Relaxed structures: SrHSBr

In SrHSBr, every Br atom was replaced by Cl or I. Each began in the structure of SrHSBr, and the atoms and the lattice relaxed within its symmetry.

SrHSBr (P63mc), relaxed in HSE06 (our DFT code):
{"group": "P6_3mc", "cell": {"a": 4.663, "c": 12.778}, "sites": [["Br", "2b", "1/3", "2/3", 0.3722], ["H", "2a", 0, 0, 0.2017], ["S", "2a", 0, 0, 0.0968], ["Sr", "2b", "1/3", "2/3", 0.0006]]}

SrHSCl (P63mc), relaxed in HSE06 (our DFT code):
{"group": "P6_3mc", "cell": {"a": 4.564, "c": 12.936}, "sites": [["Cl", "2b", "1/3", "2/3", 0.3834], ["H", "2a", 0, 0, 0.1994], ["S", "2a", 0, 0, 0.0959], ["Sr", "2b", "1/3", "2/3", 0.9926]]}

SrHSCl (P63mc), relaxed in PBEsol (our DFT code):
{"group": "P6_3mc", "cell": {"a": 4.515, "c": 11.91}, "sites": [["Cl", "2b", "1/3", "2/3", 0.371], ["H", "2a", 0, 0, 0.2123], ["S", "2a", 0, 0, 0.0988], ["Sr", "2b", "1/3", "2/3", 0.9891]]}

SrHSI (P63mc), relaxed in PBEsol (our DFT code):
{"group": "P6_3mc", "cell": {"a": 4.878, "c": 11.129}, "sites": [["H", "2a", 0, 0, 0.2137], ["I", "2b", "1/3", "2/3", 0.3436], ["S", "2a", 0, 0, 0.0918], ["Sr", "2b", "1/3", "2/3", 0.0222]]}

SrHSI (P63mc), relaxed in r2SCAN (our DFT code):
{"group": "P6_3mc", "cell": {"a": 4.92, "c": 11.514}, "sites": [["H", "2a", 0, 0, 0.2101], ["I", "2b", "1/3", "2/3", 0.3462], ["S", "2a", 0, 0, 0.0936], ["Sr", "2b", "1/3", "2/3", 0.0214]]}

SrHSI (P63mc), relaxed in LDA (SIESTA) (doubtful: it relaxed to a cell whose proportions differ from the given one's by over 8%):
{"group": "P6_3mc", "cell": {"a": 4.825, "c": 10.892}, "sites": [["H", "2a", 0, 0, 0.219], ["I", "2b", "1/3", "2/3", 0.3402], ["S", "2a", 0, 0, 0.0917], ["Sr", "2b", "1/3", "2/3", 0.0205]]}

SrHSI (P63mc), held on the lattice of SrHSBr, relaxed in HSE06 (our DFT code):
{"group": "P6_3mc", "cell": {"a": 4.662, "c": 12.78}, "sites": [["H", "2a", 0, 0, 0.2051], ["I", "2b", "1/3", "2/3", 0.3551], ["S", "2a", 0, 0, 0.1002], ["Sr", "2b", "1/3", "2/3", 0.0109]]}

SrHSI (P63mc), held on the lattice of SrHSBr, relaxed in PBEsol (our DFT code) (doubtful: it relaxed to a cell whose proportions differ from the given one's by over 8%):
{"group": "P6_3mc", "cell": {"a": 4.661, "c": 11.363}, "sites": [["H", "2a", 0, 0, 0.2179], ["I", "2b", "1/3", "2/3", 0.3403], ["S", "2a", 0, 0, 0.0986], ["Sr", "2b", "1/3", "2/3", 0.0145]]}

SrHSI (P63mc), held on the lattice of SrHSBr, relaxed in r2SCAN (our DFT code):
{"group": "P6_3mc", "cell": {"a": 4.674, "c": 11.96}, "sites": [["H", "2a", 0, 0, 0.2127], ["I", "2b", "1/3", "2/3", 0.3452], ["S", "2a", 0, 0, 0.1008], ["Sr", "2b", "1/3", "2/3", 0.0126]]}
